Relaxed surfaces of RhLu6N4 (I4/mmm)

Miller indices refer to the conventional cell with roughly a = 3.4 Å, c = 30.1 Å. A slab's termination, or an adsorbate's site, needn't be the most stable one. Unless it was free, the lattice is the bulk crystal's, which may come from another functional.

A (001) slab (6 Lu, 4 N and 1 Rh atoms), relaxed in r2SCAN with the first 4 atoms held:
11
Lattice="3.37 0 0 0 3.37 0 0 0 27.9441" pbc="T T F"
N 0 0 13.123
Lu 1.685 1.685 13.277
N 1.685 1.685 15.53
Lu 0 0 15.571
Lu 0 0 7.649
Rh 1.685 1.685 9.178
Lu 0 0 10.8
N 0 0 17.908
Lu 1.685 1.685 17.913
Lu 0 0 20.201
N 1.685 1.685 20.188

A (110) slab (30 Lu, 20 N and 5 Rh atoms), relaxed in r2SCAN:
55
Lattice="4.766 0 0 -2.383 15.0134 0 0 0 24.7719" pbc="T T F"
Lu 2.383 1.649 7.464
Lu 0 13.364 7.464
Rh 0 0 7.699
N 2.383 3.913 7.7
Lu 0 4.101 7.711
N 0 6.321 7.709
Lu 2.383 6.361 7.736
Lu 0 8.653 7.736
N 2.383 8.693 7.709
Lu 2.383 10.913 7.711
N 0 11.1 7.7
Rh 2.383 0 9.92
Lu 0 1.57 9.938
Lu 2.383 13.444 9.938
N 0 3.923 9.976
Lu 2.383 4.024 10.015
N 2.383 6.309 9.997
N 0 8.704 9.997
Lu 0 10.99 10.015
N 2.383 11.09 9.976
Lu 0 6.348 10.057
Lu 2.383 8.665 10.057
Rh 0 0 12.386
Lu 2.383 1.567 12.386
N 2.383 3.89 12.386
Lu 0 4.02 12.386
N 0 6.299 12.386
Lu 2.383 6.337 12.386
Lu 0 8.676 12.386
N 2.383 8.714 12.386
Lu 2.383 10.994 12.386
N 0 11.123 12.386
Lu 0 13.447 12.386
Lu 0 6.348 14.715
Lu 2.383 8.665 14.715
Lu 0 1.57 14.834
N 0 3.923 14.796
Lu 2.383 4.024 14.757
N 2.383 6.309 14.775
N 0 8.704 14.775
Lu 0 10.99 14.757
N 2.383 11.09 14.796
Lu 2.383 13.444 14.834
Rh 2.383 0 14.852
Lu 2.383 6.361 17.035
Lu 0 8.653 17.035
Rh 0 0 17.073
N 2.383 3.913 17.072
Lu 0 4.101 17.061
N 0 6.321 17.062
N 2.383 8.693 17.062
Lu 2.383 10.913 17.061
N 0 11.1 17.072
Lu 2.383 1.649 17.308
Lu 0 13.364 17.308

A (112) slab (60 Lu, 40 N and 10 Rh atoms), relaxed in r2SCAN:
110
Lattice="9.5319 0 0 0 15.2014 0 0 0 27.0076" pbc="T T F"
Rh 0 0.831 7.75
Lu 2.469 1.633 7.84
Lu 7.063 1.637 7.839
N 2.404 3.806 8.381
N 7.128 3.808 8.381
Lu 0.001 3.883 8.37
Lu 4.766 4.023 8.403
N 0 6.172 8.708
Lu 2.362 6.207 8.738
N 4.766 6.205 8.717
Lu 7.171 6.207 8.738
N 2.379 8.539 9.048
N 7.153 8.538 9.049
Lu 0.001 8.48 9.064
Lu 4.766 8.485 9.065
Lu 2.377 10.736 9.366
Lu 7.156 10.736 9.365
N 0 10.956 9.373
N 4.766 10.952 9.38
Lu 4.766 13.213 9.431
Lu 0.001 13.257 9.38
Rh 7.133 14.889 9.948
Rh 2.401 14.89 9.953
Lu 4.767 1.145 10.248
Lu 0 1.184 10.278
N 0.001 3.484 10.628
N 4.766 3.49 10.625
Lu 2.393 3.578 10.67
Lu 7.139 3.58 10.67
N 2.382 5.841 10.973
N 7.15 5.842 10.973
Lu 0 5.856 11.023
Lu 4.766 5.875 11.039
N 0 8.216 11.307
N 4.766 8.219 11.311
Lu 2.381 8.163 11.362
Lu 7.152 8.162 11.361
N 2.381 10.589 11.633
N 7.151 10.588 11.632
Lu 0 10.487 11.657
Lu 4.766 10.481 11.662
Lu 2.38 12.917 11.943
Lu 7.152 12.917 11.944
Rh 0 14.39 12.289
Rh 4.767 14.416 12.279
Lu 2.386 0.786 12.62
Lu 7.147 0.79 12.617
N 2.384 3.09 12.989
N 7.148 3.094 12.991
Lu 4.767 3.218 12.999
Lu 9.531 3.224 13.003
N 0 5.473 13.334
Lu 2.383 5.509 13.339
N 4.766 5.475 13.336
Lu 7.149 5.51 13.342
Lu 0 7.824 13.665
Lu 4.766 7.824 13.669
N 2.383 7.858 13.671
N 7.149 7.861 13.674
Lu 2.382 10.115 14.009
Lu 7.15 10.11 14.005
N 0.001 10.239 14.017
N 4.765 10.243 14.018
Lu 0.002 12.544 14.391
Lu 4.763 12.547 14.388
Rh 2.382 14.119 14.729
Rh 7.149 14.145 14.718
Lu 4.769 0.417 15.064
Lu 9.529 0.416 15.063
Lu 2.383 2.853 15.345
N 4.767 2.744 15.375
N 9.53 2.746 15.376
Lu 7.149 2.847 15.351
Lu 4.768 5.17 15.645
Lu 9.529 5.171 15.647
N 2.383 5.114 15.697
N 7.149 5.118 15.701
Lu 2.383 7.458 15.969
N 4.767 7.492 16.035
Lu 7.149 7.477 15.985
N 9.531 7.491 16.034
Lu 0.01 9.754 16.337
Lu 4.756 9.755 16.338
N 2.383 9.844 16.382
N 7.148 9.85 16.38
Lu 7.149 12.149 16.729
Lu 2.382 12.189 16.76
Rh 0.016 13.646 17.059
Rh 4.748 13.645 17.055
Lu 2.383 0.121 17.577
Lu 7.147 0.077 17.628
N 2.383 2.382 17.627
N 7.149 2.378 17.635
Lu 4.772 2.597 17.642
Lu 9.525 2.598 17.642
Lu 2.383 4.849 17.942
Lu 7.148 4.854 17.944
N 4.77 4.795 17.96
N 9.527 4.795 17.959
N 2.383 7.129 18.291
Lu 4.787 7.127 18.269
Lu 9.51 7.127 18.27
N 7.149 7.161 18.299
Lu 2.383 9.31 18.605
N 0.021 9.526 18.626
N 4.745 9.527 18.627
Lu 7.148 9.451 18.638
Lu 0.086 11.697 19.169
Lu 4.68 11.7 19.167
Rh 7.149 12.503 19.258

A (114) slab (30 Lu, 20 N and 5 Rh atoms), relaxed in r2SCAN with the first 23 atoms held:
55
Lattice="4.766 0 0 2.383 15.7517 0 0 0 27.9014" pbc="T T F"
Rh 2.383 12.868 11.679
Lu 2.383 6.091 12.028
N 4.766 6.13 12.041
Lu 4.766 14.39 12.163
Lu 4.766 8.276 12.722
N 2.383 8.424 12.769
N 2.383 0.839 12.861
Lu 4.766 0.986 12.908
Lu 2.383 10.625 13.468
N 4.766 3.133 13.589
Lu 2.383 3.172 13.602
Rh 4.766 12.147 13.951
N 2.383 5.409 14.312
Lu 4.766 5.37 14.299
Lu 2.383 13.669 14.434
Lu 2.383 7.555 14.993
N 4.766 7.703 15.04
N 4.766 0.118 15.133
Lu 2.383 0.265 15.179
Lu 4.766 9.904 15.739
N 2.383 2.412 15.861
Lu 4.766 2.451 15.873
Rh 2.383 11.426 16.222
Lu 2.383 0.386 7.485
N 2.383 2.333 8.392
Lu 4.766 2.489 8.486
N 4.766 4.588 9.136
Lu 2.383 4.603 9.176
Rh 4.766 14.303 9.473
N 2.383 6.846 9.844
Lu 2.383 15.099 9.829
Lu 4.766 6.791 9.85
Lu 2.383 8.958 10.534
Lu 2.383 1.631 10.637
N 4.766 1.588 10.572
N 4.766 9.131 10.565
Lu 4.766 11.379 10.962
N 2.383 3.861 11.303
Lu 4.766 3.879 11.381
Lu 2.383 4.662 16.52
N 4.766 4.68 16.599
Lu 4.766 12.915 16.939
Lu 4.766 6.911 17.264
N 2.383 6.953 17.33
N 4.766 15.163 17.336
Lu 2.383 15.336 17.368
N 4.766 1.696 18.058
Lu 2.383 1.751 18.051
Lu 2.383 9.194 18.072
Rh 4.766 9.99 18.428
Lu 4.766 3.939 18.725
N 2.383 3.953 18.765
Lu 2.383 6.053 19.416
N 4.766 6.209 19.51
Lu 4.766 8.155 20.416
